Relaxed structures: SrZrO3/KTa0.5Nb0.5O3 on SrZrO3(001)

Each layer is strained to the substrate's lattice, and an alloy is one ordered cell. In a superlattice, the layers' middles were held while the interfaces relaxed.

Bulk KTa0.5Nb0.5O3, strained in its (001) plane, started from a⁻a⁻c⁻ tilts (KTa0.5Nb0.5O3), relaxed in r2SCAN:
{"group": "I4/mmm", "cell": {"a": 5.812, "c": 7.906}, "sites": [["K", "4d", 0, 0.5, 0.25], ["Nb", "2b", 0, 0, 0.5], ["O", "4e", 0, 0, 0.2506], ["O", "8h", 0.2491, 0.2491, 0], ["Ta", "2a", 0, 0, 0]]}

A superlattice of the two layers (11 K, 5 Nb, 72 O, 13 Sr, 6 Ta and 13 Zr atoms), relaxed in r2SCAN:
120
Lattice="5.812 0 0 0 5.812 0 0.0007 0 48.4281" pbc="T T T"
K 2.838 0.017 1.993
O 2.896 2.904 2.033
K 5.734 2.92 1.995
O 0.088 5.808 1.954
O 4.386 1.416 3.941
O 4.384 4.401 3.942
Nb 5.622 0.004 3.959
O 1.469 1.488 3.985
Ta 2.703 2.91 3.96
O 1.471 4.329 3.987
O 0.009 0.002 5.927
O 2.956 2.906 5.947
K 2.854 0.002 5.957
K 5.757 2.907 5.957
Ta 0 0 7.906
O 1.448 1.448 7.906
O 4.365 1.448 7.906
Nb 2.906 2.906 7.906
O 1.448 4.364 7.906
O 4.364 4.364 7.906
O 0 0 9.887
K 2.906 0 9.882
K 0 2.906 9.882
O 2.906 2.906 9.877
Nb 0 0 11.858
O 1.459 1.458 11.858
O 4.354 1.458 11.858
Ta 2.906 2.906 11.858
O 1.459 4.354 11.858
O 4.354 4.354 11.858
O 0 0 13.83
K 2.906 0 13.835
K 0 2.906 13.835
O 2.907 2.906 13.839
O 1.419 1.415 15.805
O 4.335 1.486 15.822
Nb 3.096 2.907 15.81
O 4.335 4.328 15.818
O 1.421 4.397 15.799
Ta 0.183 5.811 15.81
K 3.004 0.005 17.751
K 0.108 2.909 17.774
O 2.814 2.913 17.768
O 5.789 5.801 17.786
O 4.333 1.484 19.689
Ta 3.094 2.917 19.748
O 4.309 4.36 19.729
Nb 0.178 0.008 19.764
O 1.467 1.399 19.824
O 1.462 4.413 19.84
O 5.592 0.008 21.655
O 2.995 2.833 21.673
Sr 3.022 0.084 21.759
K 0.061 2.938 21.762
O 1.761 4.643 23.542
O 1.291 1.641 23.702
Zr 2.898 2.903 23.814
Zr 0.068 5.787 23.813
O 4.183 1.252 23.979
O 4.567 4.183 24.064
Sr 5.8 2.746 25.826
Sr 2.949 5.672 25.795
O 0.388 0.045 25.852
O 2.528 3.041 25.851
O 4.155 1.24 27.57
O 4.59 4.133 27.612
Zr 2.922 2.915 27.906
Zr 5.812 5.81 27.908
O 1.254 1.659 28.196
O 1.666 4.564 28.231
Sr 2.872 0.172 29.949
Sr 0.041 3.073 29.942
O 3.341 2.792 29.956
O 5.38 5.716 29.957
O 1.25 1.658 31.682
O 1.658 4.564 31.682
Zr 0.001 0 32.005
Zr 2.907 2.906 32.005
O 4.156 1.248 32.327
O 4.564 4.154 32.327
O 0.434 0.105 34.058
Sr 5.777 2.737 34.058
O 2.474 3.011 34.058
Sr 2.942 5.643 34.058
O 4.156 1.248 35.788
O 4.564 4.154 35.788
Zr 0.001 0 36.111
Zr 2.907 2.906 36.111
O 1.25 1.658 36.433
O 1.658 4.564 36.433
Sr 2.871 0.169 38.164
O 3.34 2.801 38.164
Sr 0.036 3.075 38.164
O 5.38 5.707 38.164
O 1.247 1.659 39.899
O 1.659 4.566 39.896
Zr 5.809 0 40.211
Zr 2.91 2.907 40.21
O 4.151 1.243 40.537
O 4.569 4.149 40.537
O 0.413 0.1 42.27
Sr 5.78 2.735 42.282
O 2.491 3.013 42.262
Sr 2.937 5.641 42.278
O 4.12 1.213 44.058
O 4.596 4.124 44.075
Zr 2.88 2.894 44.312
Zr 0.021 5.802 44.314
O 1.181 1.722 44.578
O 1.717 4.626 44.587
Sr 2.911 0.094 46.421
O 3.207 2.823 46.363
Sr 5.774 2.987 46.419
O 5.538 5.777 46.399
O 1.396 1.418 48.166
O 1.408 4.41 48.158
Ta 5.765 0.033 48.407
O 4.4 1.414 48.419
Zr 2.887 2.947 48.404
O 4.39 4.409 48.402
